Relaxed surfaces of ZrHfN2BrI (Pm)

Miller indices refer to the conventional cell with roughly a = 7.3 Å, b = 8.2 Å, c = 9.4 Å, beta = 91.6°. A slab's termination, or an adsorbate's site, needn't be the most stable one. Unless it was free, the lattice is the bulk crystal's, which may come from another functional.

A (001) slab (8 Br, 8 Hf, 8 I, 16 N and 8 Zr atoms), relaxed in r2SCAN with the first 8 atoms held:
48
Lattice="7.3129 0 0 0 8.2251 0 0 0 30.9651" pbc="T T F"
Br 0.654 0 13.641
Br 0.655 4.113 13.579
I 4.3 4.113 13.831
I 4.3 0 13.893
I 2.206 2.054 17.072
I 2.206 6.171 17.072
Br 5.878 2.045 17.324
Br 5.878 6.18 17.324
I 2.475 2.053 7.501
I 2.475 6.173 7.501
Br 6.142 2.044 7.758
Br 6.142 6.182 7.758
Hf 0.633 2.054 9.811
Zr 4.318 2.055 9.837
Hf 0.633 6.171 9.811
Zr 4.318 6.171 9.837
N 0.642 0 10.385
N 0.641 4.113 10.37
N 4.311 4.113 10.443
N 4.311 0 10.457
N 2.457 2.061 10.93
N 2.457 6.164 10.93
N 6.153 2.061 10.971
N 6.153 6.164 10.971
Zr 2.455 0 11.547
Hf 2.454 4.113 11.509
Hf 6.155 4.113 11.533
Zr 6.154 0 11.572
Hf 0.367 2.054 19.381
Zr 4.052 2.054 19.406
Hf 0.367 6.172 19.381
Zr 4.052 6.171 19.406
N 0.375 4.113 19.939
N 0.375 0 19.955
N 4.045 0 20.027
N 4.045 4.113 20.011
N 2.191 2.061 20.499
N 5.886 2.061 20.54
N 2.191 6.164 20.499
N 5.886 6.164 20.54
Zr 2.189 0 21.116
Zr 5.887 0 21.142
Hf 2.188 4.113 21.077
Hf 5.889 4.113 21.102
Br 0.39 4.113 23.145
Br 0.39 0 23.208
I 4.031 4.113 23.4
I 4.031 0 23.466
